Relaxed structures: Pm-3m HoRh(110) on P42/mnm MgTa2O6(101)

3 cells of HoRh(110) on 1 of MgTa2O6(101), with [1-10] along [010]; the film is strained by +1.9% and −1.4% in the plane and −0.2% along its normal. The learned potential PET-MAD placed the film on the substrate, for up to three pairs of terminations. DFT then relaxed up to 6 Å on each side of the interface, with the rest of the substrate held and the rest of the film rigid, and the same atoms of each slab alone.

The interface (15 Ho, 10 Mg, 60 O, 15 Rh and 20 Ta atoms), relaxed in r2SCAN+rVV10:
120
Lattice="4.7057 0 0 0 10.3119 0 0 0 46.08" pbc="T T F"
O 4.175 10.279 6.958
O 1.292 3.389 7.141
Mg 0.153 1.803 7.369
O 3.883 7.61 8.304
O 3.348 2.398 8.526
Ta 4.54 9.388 8.505
Ta 2.143 4.157 8.58
O 1.369 5.855 8.582
O 1.134 0.635 8.704
O 3.772 4.888 9.505
Ta 0.018 6.63 9.778
O 3.344 10.017 9.792
Ta 2.395 1.444 9.919
O 1.002 8.355 9.864
O 1.368 3.18 10.004
O 3.339 7.137 11.143
O 3.754 2.049 11.207
Mg 4.661 3.934 11.282
O 0.975 5.746 11.335
Mg 2.318 8.99 11.279
O 1.413 0.574 11.41
O 3.242 4.536 12.563
O 3.807 9.691 12.57
Ta 0 1.157 12.658
Ta 2.353 6.313 12.658
O 0.95 2.876 12.845
O 1.403 8.032 12.845
O 3.303 1.855 13.877
O 3.756 7.011 13.877
Ta 2.353 3.574 14.063
Ta 0 8.73 14.063
O 0.897 0.197 14.159
O 1.456 5.353 14.159
O 3.756 4.156 15.341
O 3.303 9.312 15.341
Mg 2.353 0.861 15.454
Mg 0 6.017 15.454
O 1.403 2.722 15.568
O 0.95 7.878 15.568
O 3.809 1.526 16.75
O 3.25 6.681 16.75
Ta 0 3.304 16.846
Ta 2.353 8.46 16.846
O 0.95 5.023 17.032
O 1.403 10.179 17.032
O 3.303 4.002 18.064
O 3.756 9.158 18.064
Ta 0 0.566 18.25
O 0.897 2.344 18.346
Ta 2.353 5.721 18.25
O 1.456 7.5 18.346
O 3.303 1.148 19.528
O 3.756 6.303 19.528
Mg 2.353 3.008 19.641
Mg 0 8.165 19.641
O 1.403 4.87 19.755
O 0.95 10.025 19.755
O 3.809 3.673 20.937
O 3.25 8.829 20.937
Ta 2.353 0.296 21.033
Ta 0 5.452 21.033
O 1.403 2.015 21.219
O 0.95 7.171 21.219
O 3.756 0.994 22.251
O 3.303 6.15 22.251
Ta 4.704 2.702 22.435
Ta 2.363 7.868 22.437
O 0.895 4.481 22.527
O 1.47 9.652 22.549
O 3.786 8.456 23.686
O 3.379 3.302 23.785
Mg 2.326 5.106 23.773
O 0.988 1.838 23.931
O 1.411 7.025 23.943
Mg 0.012 10.308 23.859
O 3.703 5.851 25.028
O 3.229 0.545 25.17
Ta 2.418 2.253 25.233
Ta 0.025 7.66 25.21
O 1.504 4.107 25.446
O 0.919 9.299 25.591
Ta 4.561 4.674 26.251
O 3.284 8.296 26.387
O 3.871 2.911 26.492
O 1.456 1.52 26.745
O 0.741 6.503 26.671
Ta 2.339 9.985 26.91
Mg 2.47 6.823 27.437
O 3.452 5.126 27.783
O 3.813 0.317 27.942
Ho 0.22 2.166 28.589
Rh 2.131 4.25 29.383
Ho 0.024 5.84 29.414
Ho 0.04 9.192 29.392
Rh 2.322 0.509 29.544
Rh 2.378 7.705 29.758
Ho 2.447 2.424 31.533
Rh 0.093 0.696 31.671
Rh 0.069 4.068 31.669
Ho 2.41 5.788 31.781
Rh 0.057 7.532 31.831
Ho 2.43 9.306 31.85
Rh 2.456 0.665 34.099
Ho 0.103 2.383 34.099
Rh 2.456 4.102 34.099
Ho 0.103 5.82 34.099
Rh 2.456 7.539 34.099
Ho 0.103 9.258 34.099
Ho 2.457 2.384 36.51
Ho 2.457 5.821 36.51
Ho 2.457 9.258 36.51
Rh 0.103 0.664 36.59
Rh 0.103 4.102 36.59
Rh 0.103 7.539 36.59
Rh 2.456 0.665 38.716
Rh 2.456 4.102 38.716
Rh 2.456 7.539 38.716
Ho 0.106 2.385 39.01
Ho 0.106 5.822 39.01
Ho 0.106 9.259 39.01

The strained slab of Pm-3m HoRh(110) alone (15 Ho and 15 Rh atoms), relaxed in r2SCAN+rVV10:
30
Lattice="4.7057 0 0 0 10.3119 0 0 0 23.04" pbc="T T F"
Ho 0.088 2.256 6.684
Ho 0.088 5.693 6.684
Ho 0.088 9.131 6.684
Rh 2.44 0.537 7
Rh 2.44 3.974 7
Rh 2.44 7.412 7
Rh 0.087 0.537 9.109
Ho 2.44 2.256 9.136
Rh 0.087 3.974 9.109
Ho 2.44 5.693 9.136
Rh 0.087 7.412 9.109
Ho 2.44 9.13 9.136
Rh 2.44 0.537 11.518
Ho 0.087 2.256 11.518
Rh 2.44 3.975 11.518
Ho 0.087 5.693 11.518
Rh 2.44 7.412 11.518
Ho 0.087 9.13 11.518
Ho 2.441 2.256 13.929
Ho 2.441 5.694 13.929
Ho 2.441 9.131 13.929
Rh 0.087 0.537 14.009
Rh 0.087 3.974 14.009
Rh 0.087 7.412 14.009
Rh 2.44 0.537 16.135
Rh 2.44 3.975 16.135
Rh 2.44 7.412 16.135
Ho 0.09 2.257 16.429
Ho 0.09 5.695 16.429
Ho 0.09 9.132 16.429
